Relaxed point defects in Dy2O3 (C2/m)

Each is one defect in a periodic cell, named by the atoms that it adds and removes. Nearby atoms may have rearranged, and its site needn't be the most stable one. Unless it was free, the lattice is the bulk crystal's, which may come from another functional.

One interstitial Si atom (Dy30O45Si, charge +2), loosely relaxed in r2SCAN:
76
Lattice="-5.4484 1.7426 -8.4656 1.5074 -6.9705 -8.4623 -6.9558 -8.7131 -0.0033" pbc="T T T"
Dy -8.412 -10.48 -15.723
Dy -4.776 -6.898 -15.271
O -9.555 -12.097 -14.456
O -4.855 -8.682 -14.024
O -4.857 -5.118 -14.03
O -7.204 -6.938 -13.805
O -7.215 -10.473 -13.745
Dy -2.776 -5.207 -12.814
Dy -9.613 -10.46 -12.706
Dy -6.565 -12.262 -12.586
Dy -6.561 -8.683 -12.578
Dy -6.567 -5.224 -12.585
O -8.826 -12.219 -11.683
O -1.978 -6.977 -11.714
O -8.898 -8.713 -11.608
O -4.539 -1.789 -11.472
O -4.537 -8.661 -11.404
O -4.519 -5.212 -11.395
O -6.738 -13.971 -10.869
O -6.807 -6.961 -10.851
O -6.868 -3.475 -10.82
O -6.757 -10.449 -10.713
Dy -4.56 -10.458 -10.184
Dy -11.681 -8.717 -10.086
Dy -4.688 -6.94 -10.043
Dy -4.784 -3.542 -10.032
Dy -7.841 -12.224 -9.66
Dy -0.945 -6.949 -9.694
Dy -7.836 -8.704 -9.604
Dy -7.907 -5.249 -9.608
O -2.976 -3.437 -8.9
O -9.906 -8.752 -8.783
O -2.949 -6.902 -8.722
O -9.923 -5.247 -8.658
O -3.048 -10.395 -8.592
O -5.349 -12.207 -8.485
O -5.431 -8.629 -8.525
O -12.333 -6.975 -8.462
O -5.51 -5.203 -8.496
O -5.459 -1.731 -8.487
O -0.905 -5.248 -8.265
O -0.945 -8.667 -8.25
O -7.923 -6.994 -8.2
O -7.952 -3.468 -8.224
O -7.871 -10.503 -7.858
Dy -3.442 -1.734 -7.482
Dy -2.902 -8.583 -7.279
Dy -9.943 -7.024 -7.326
Dy -2.932 -5.079 -7.284
Dy -5.743 -10.318 -7.126
Dy -6.077 -13.953 -7.018
Dy -6.157 -6.971 -6.904
Dy -6.337 -3.531 -6.772
Si -1.276 -2.875 -6.545
O -4.231 -3.472 -6.066
O -4.14 -0.004 -6.104
O -4.061 -6.99 -6.042
O -3.979 -10.508 -5.917
O -6.747 -12.001 -5.843
O -6.317 -8.774 -5.635
O -6.36 -5.305 -5.548
O -8.877 -7.006 -5.301
O -1.922 -1.847 -5.314
O -2.035 -5.233 -5.116
Dy -4.297 -5.269 -4.36
Dy -4.338 -1.74 -4.358
Dy -4.308 -8.733 -4.322
Dy -8.051 -8.728 -4.188
Dy -1.194 -3.578 -3.862
O -3.65 -7.008 -3.094
O -3.659 -3.476 -3.078
O -6.059 -8.765 -2.963
O -6.048 -5.247 -2.947
O -1.365 -1.796 -2.421
Dy -6.102 -6.993 -1.651
Dy -2.527 -3.469 -1.081

One interstitial Si atom (Dy30O45Si, charge +4), loosely relaxed in r2SCAN:
76
Lattice="-5.4484 1.7426 -8.4656 1.5074 -6.9705 -8.4623 -6.9558 -8.7131 -0.0033" pbc="T T T"
Dy -8.298 -10.54 -15.645
Dy -4.733 -6.91 -15.284
O -9.574 -12.083 -14.428
O -4.828 -8.696 -14.03
O -4.847 -5.138 -14.009
O -7.226 -10.459 -13.692
O -7.249 -6.935 -13.725
Dy -2.805 -5.171 -12.779
Dy -9.614 -10.454 -12.697
Dy -6.552 -12.23 -12.576
Dy -6.529 -8.67 -12.558
Dy -6.525 -5.221 -12.561
O -1.942 -6.942 -11.662
O -8.827 -12.198 -11.631
O -8.826 -8.743 -11.596
O -4.553 -1.786 -11.496
O -4.52 -8.577 -11.421
O -4.505 -5.183 -11.356
O -6.761 -13.979 -10.811
O -6.806 -6.923 -10.826
O -6.839 -3.439 -10.841
O -6.663 -10.449 -10.647
Dy -4.412 -10.452 -10.387
Dy -11.707 -8.73 -10.089
Dy -4.704 -6.914 -9.985
Dy -4.727 -3.491 -10.017
Dy -7.793 -12.233 -9.613
Dy -7.803 -8.682 -9.599
Dy -0.956 -6.958 -9.554
Dy -7.904 -5.236 -9.597
O -9.908 -8.732 -8.793
O -2.921 -3.437 -8.763
O -5.44 -12.37 -8.563
O -2.961 -6.948 -8.639
O -9.916 -5.237 -8.627
O -3.199 -10.452 -8.544
O -5.475 -8.545 -8.506
O 1.494 -6.972 -8.454
O -5.378 -1.717 -8.474
O -5.421 -5.205 -8.423
O -0.967 -8.74 -8.209
O -7.936 -6.973 -8.196
O -0.984 -5.219 -8.165
O -7.906 -3.445 -8.217
O -7.861 -10.46 -7.807
Dy -5.404 -10.469 -7.533
Dy -3.358 -1.725 -7.458
Dy -9.949 -7.02 -7.311
Dy -3.012 -5.156 -7.307
Dy -2.89 -8.618 -7.19
Dy 0.813 -5.208 -6.959
Dy -6.268 -7.047 -6.839
Dy -6.231 -3.529 -6.816
Si -7.634 -10.487 -6.184
O -4.111 -3.45 -6.074
O -4.115 0.018 -6.073
O -6.757 -11.835 -5.857
O -4.01 -10.488 -5.931
O -4.199 -7.157 -5.941
O -6.723 -9.17 -5.838
O -6.338 -5.287 -5.571
O -8.791 -6.986 -5.31
O -2.018 -1.765 -5.288
O -2.029 -5.252 -5.196
Dy -4.314 -5.327 -4.377
Dy -4.351 -1.691 -4.368
Dy -4.206 -8.768 -4.225
Dy -8.218 -8.615 -3.958
Dy -1.202 -3.604 -3.956
O -6.096 -8.776 -3.047
O -3.675 -7.005 -3.033
O -6.056 -5.315 -2.991
O -3.8 -3.493 -3.045
O -1.409 -1.846 -2.412
Dy -6.086 -7.015 -1.633
Dy -2.542 -3.476 -1.106

One interstitial Si atom (Dy30O45Si), loosely relaxed in r2SCAN:
76
Lattice="-5.4484 1.7426 -8.4656 1.5074 -6.9705 -8.4623 -6.9558 -8.7131 -0.0033" pbc="T T T"
Dy -8.511 -10.411 -15.808
Dy -4.604 -6.99 -15.452
O -9.542 -12.219 -14.55
O -4.895 -8.671 -14.107
O -4.828 -5.314 -14.049
O -7.678 -10.353 -13.712
O -7.422 -7.03 -13.716
Dy -9.839 -10.391 -12.84
Dy -2.853 -5.346 -12.834
Dy -7.103 -12.189 -12.685
Dy -6.52 -8.823 -12.593
Dy -6.532 -5.343 -12.576
O -9.157 -12.213 -11.643
O -2.023 -7.03 -11.644
O -9.317 -8.667 -11.5
O -4.552 -5.295 -11.379
O -4.585 -1.739 -11.385
O -4.491 -8.721 -11.287
O -6.832 -13.843 -10.907
O -7.005 -10.397 -10.77
O -6.785 -7.054 -10.844
O -6.782 -3.528 -10.838
Dy -11.516 -8.638 -10.174
Dy -4.639 -3.493 -10.127
Dy -4.694 -6.99 -10.016
Dy -4.888 -10.398 -9.868
Dy -0.943 -6.972 -9.659
Dy -7.919 -12.167 -9.621
Dy -7.978 -8.672 -9.646
Dy -7.855 -5.211 -9.583
O -2.974 -10.427 -8.776
O -9.916 -5.191 -8.751
O -9.963 -8.705 -8.67
O -2.952 -6.963 -8.713
O -2.962 -3.461 -8.748
O -5.462 -12.185 -8.489
O -12.335 -6.921 -8.466
O -5.488 -1.785 -8.51
O -5.424 -8.679 -8.417
O -5.426 -5.208 -8.447
O -7.897 -10.42 -8.235
O -0.958 -8.689 -8.222
O -7.924 -6.952 -8.173
O -0.93 -5.224 -8.242
O -7.915 -3.464 -8.136
Dy -2.989 -8.711 -7.293
Dy -9.993 -6.944 -7.335
Dy -2.937 -5.209 -7.335
Dy -2.911 -1.724 -7.27
Dy -6.038 -3.437 -6.987
Dy -6.141 -6.935 -6.9
Dy 0.739 -5.262 -6.843
Dy -6.35 -10.387 -6.735
O -3.882 -3.458 -6.179
O -4.195 -10.374 -6.09
O -4.045 -6.868 -6.055
O -4.082 -0.112 -6.046
O -6.302 -12.224 -5.568
O -6.337 -8.578 -5.523
O -6.623 -5.262 -5.537
O -1.548 -1.701 -5.427
O -9.046 -7.056 -5.298
O -1.733 -5.248 -5.307
Dy -4.296 -8.664 -4.347
Dy -3.795 -5.219 -4.271
Dy -4.373 -1.854 -4.337
Si -6.203 -4.16 -4.212
Dy -8.079 -8.657 -4.117
Dy -1.046 -3.43 -4.109
O -3.35 -7.05 -3.166
O -3.192 -3.394 -3.241
O -6.047 -8.575 -2.923
O -5.746 -5.215 -2.888
O -1.247 -1.645 -2.395
Dy -6.256 -6.92 -1.551
Dy -2.364 -3.471 -1.133

One interstitial Si atom (Dy30O45Si, charge +1, atomic moments summing to 0.7 μB), loosely relaxed in r2SCAN:
76
Lattice="-5.4484 1.7426 -8.4656 1.5074 -6.9705 -8.4623 -6.9558 -8.7131 -0.0033" pbc="T T T"
Dy -8.505 -10.414 -15.806
Dy -4.602 -6.981 -15.461
O -9.525 -12.221 -14.529
O -4.892 -8.667 -14.113
O -4.832 -5.31 -14.057
O -7.634 -10.357 -13.713
O -7.422 -7.027 -13.71
Dy -9.84 -10.384 -12.844
Dy -2.876 -5.356 -12.844
Dy -7.17 -12.227 -12.693
Dy -6.517 -8.787 -12.609
Dy -6.51 -5.35 -12.574
O -9.156 -12.219 -11.641
O -2.034 -7.029 -11.643
O -9.308 -8.672 -11.497
O -4.549 -5.292 -11.381
O -4.579 -1.737 -11.391
O -4.5 -8.727 -11.279
O -6.833 -13.832 -10.92
O -6.782 -7.051 -10.852
O -6.784 -3.525 -10.859
O -6.937 -10.417 -10.821
Dy -11.516 -8.644 -10.172
Dy -4.632 -3.489 -10.135
Dy -4.692 -6.982 -10.017
Dy -4.877 -10.371 -9.809
Dy -7.975 -8.676 -9.657
Dy -0.946 -6.968 -9.656
Dy -7.911 -12.169 -9.615
Dy -7.85 -5.217 -9.583
O -2.966 -10.421 -8.757
O -9.917 -5.193 -8.754
O -9.959 -8.717 -8.665
O -2.954 -6.955 -8.704
O -2.966 -3.457 -8.732
O -5.448 -12.185 -8.475
O -12.33 -6.915 -8.474
O -5.437 -5.206 -8.451
O -5.497 -1.782 -8.523
O -5.416 -8.665 -8.4
O -7.887 -10.419 -8.253
O -0.956 -8.683 -8.226
O -7.919 -6.962 -8.179
O -0.931 -5.217 -8.24
O -7.923 -3.464 -8.159
Dy -2.98 -8.705 -7.283
Dy -9.991 -6.948 -7.347
Dy -2.947 -5.205 -7.338
Dy -2.912 -1.728 -7.263
Dy -6.055 -3.409 -7.037
Dy -6.135 -6.946 -6.904
Dy 0.749 -5.258 -6.851
Dy -6.357 -10.393 -6.724
O -4.194 -10.385 -6.078
O -3.952 -3.466 -6.129
O -4.047 -6.862 -6.044
O -4.083 -0.109 -6.04
O -6.308 -12.232 -5.563
O -6.337 -8.579 -5.522
O -6.568 -5.243 -5.505
O -1.55 -1.707 -5.434
O -9.032 -7.06 -5.307
O -1.749 -5.254 -5.3
Dy -4.303 -8.674 -4.344
Dy -3.746 -5.258 -4.273
Dy -4.382 -1.823 -4.322
Si -6.209 -4.198 -4.207
Dy -8.071 -8.667 -4.114
Dy -1.047 -3.428 -4.104
O -3.362 -7.044 -3.162
O -3.233 -3.401 -3.249
O -6.047 -8.577 -2.919
O -5.793 -5.184 -2.898
O -1.253 -1.654 -2.404
Dy -6.264 -6.929 -1.542
Dy -2.376 -3.462 -1.146

One interstitial Si atom (Dy30O45Si, charge +3, atomic moments summing to 0.7 μB), relaxed in r2SCAN:
76
Lattice="-5.4484 1.7426 -8.4656 1.5074 -6.9705 -8.4623 -6.9558 -8.7131 -0.0033" pbc="T T T"
O -3.943 -5.233 -16.913
Dy -8.309 -10.541 -15.654
Dy -4.705 -6.873 -15.32
O -9.602 -12.077 -14.44
O -4.845 -8.621 -14.075
O -4.851 -5.148 -13.993
O -7.227 -10.467 -13.721
O -7.286 -6.946 -13.702
Dy -2.796 -5.177 -12.768
Dy -9.633 -10.45 -12.714
Dy -6.514 -12.212 -12.556
Dy -6.483 -8.694 -12.568
Dy -6.559 -5.223 -12.543
O -1.94 -6.95 -11.668
O -8.838 -12.179 -11.63
O -8.837 -8.751 -11.601
O -4.564 -1.786 -11.499
O -4.499 -8.485 -11.404
O -4.51 -5.169 -11.345
O -6.794 -13.986 -10.798
O -6.812 -6.934 -10.807
O -6.826 -3.445 -10.817
O -6.651 -10.463 -10.658
Dy -4.434 -10.447 -10.486
Dy -11.684 -8.729 -10.116
Dy -4.711 -6.892 -9.969
Dy -4.738 -3.48 -10.005
Dy -7.809 -12.247 -9.607
Dy -7.798 -8.675 -9.604
Dy -0.973 -6.972 -9.566
Dy -7.89 -5.226 -9.589
O -9.898 -8.732 -8.791
O -2.923 -3.441 -8.76
O -3.194 -10.463 -8.587
O -2.968 -6.963 -8.637
O -9.903 -5.237 -8.64
O -5.492 -12.418 -8.536
O -5.505 -8.543 -8.535
O -5.368 -1.694 -8.489
O -5.424 -5.2 -8.402
O -0.973 -8.732 -8.197
O -7.942 -6.975 -8.19
O -1.003 -5.234 -8.165
O -7.896 -3.453 -8.189
O -7.851 -10.473 -7.807
Dy -5.407 -10.478 -7.598
Dy -3.356 -1.725 -7.453
Dy -9.951 -7.012 -7.301
Dy -3.036 -5.171 -7.3
Dy -2.889 -8.638 -7.184
Dy -6.252 -7.074 -6.858
Dy 0.744 -5.181 -6.89
Dy -6.267 -3.543 -6.726
Si -7.611 -10.488 -6.184
O -4.12 -3.463 -6.096
O -4.101 0.019 -6.085
O -4.02 -10.484 -5.971
O -4.182 -7.144 -5.972
O -6.744 -11.828 -5.839
O -6.724 -9.161 -5.845
O -6.359 -5.372 -5.571
O -8.845 -6.969 -5.282
O -2.005 -1.762 -5.304
O -1.995 -5.24 -5.221
Dy -4.347 -5.289 -4.369
Dy -4.384 -1.725 -4.383
Dy -4.171 -8.742 -4.228
Dy -8.221 -8.608 -3.963
Dy -1.27 -3.597 -3.931
O -3.532 -6.992 -3.101
O -3.621 -3.491 -3.077
O -6.073 -8.752 -3.046
O -6.022 -5.422 -2.933
O -1.388 -1.795 -2.382
Dy -6.149 -7.047 -1.556
Dy -2.531 -3.48 -1.079
